Relaxed surfaces of SrGeO3 (Pm-3m)

Miller indices refer to the conventional cell with roughly a = 3.8 Å. A slab's termination, or an adsorbate's site, needn't be the most stable one. Unless it was free, the lattice is the bulk crystal's, which may come from another functional.

A (110) slab (12 Ge, 36 O and 12 Sr atoms), relaxed in r2SCAN:
60
Lattice="5.378 0 0 0 7.6056 0 0 0 31.5339" pbc="T T F"
O 1.341 5.689 7.742
O 4.474 1.957 7.778
Sr 0.123 0 8.744
O 2.539 0.283 8.834
Ge 3.138 1.914 8.876
O 2.592 3.63 8.899
Sr 0.084 3.809 8.862
Ge 2.496 5.546 8.978
O 4.071 5.749 9.672
O 1.135 1.949 10.369
O 3.879 1.928 10.539
O 1.447 5.67 10.5
Sr 2.636 0.059 11.584
O 5.314 7.51 11.624
Ge 5.335 1.898 11.671
Sr 2.63 3.734 11.695
O 5.257 3.914 11.686
Ge 0.051 5.711 11.819
O 3.861 5.747 12.883
O 1.37 1.899 13.019
O 4.103 1.879 13.103
O 1.223 5.704 13.225
O 2.661 0.006 14.41
Sr 5.364 0.034 14.412
Ge 2.677 1.893 14.387
O 2.695 3.8 14.384
Sr 5.363 3.769 14.413
Ge 2.699 5.714 14.395
O 4.147 5.714 15.606
O 1.286 1.913 15.708
O 3.975 1.891 15.778
O 1.458 5.695 15.88
O 0.006 0.004 17.102
Sr 2.674 0.035 17.073
Ge 5.366 1.911 17.099
Sr 2.675 3.77 17.074
O 5.35 3.798 17.077
Ge 0.01 5.695 17.091
O 3.912 5.705 18.261
O 1.414 1.924 18.384
O 4.059 1.905 18.467
O 1.172 5.662 18.603
Ge 2.74 5.699 19.668
Sr 5.319 0.07 19.791
Ge 2.647 1.906 19.815
O 2.568 7.495 19.8
Sr 5.325 3.745 19.902
O 2.625 3.899 19.862
O 1.19 1.875 20.947
O 4.136 5.739 20.986
O 3.824 1.854 21.117
O 1.382 5.66 21.814
Ge 5.185 5.864 22.508
O 5.281 0.174 22.587
Ge 0.449 1.89 22.61
Sr 2.773 7.6 22.624
O 5.228 3.52 22.652
Sr 2.812 3.804 22.742
O 1.785 1.847 23.708
O 4.03 5.72 23.744
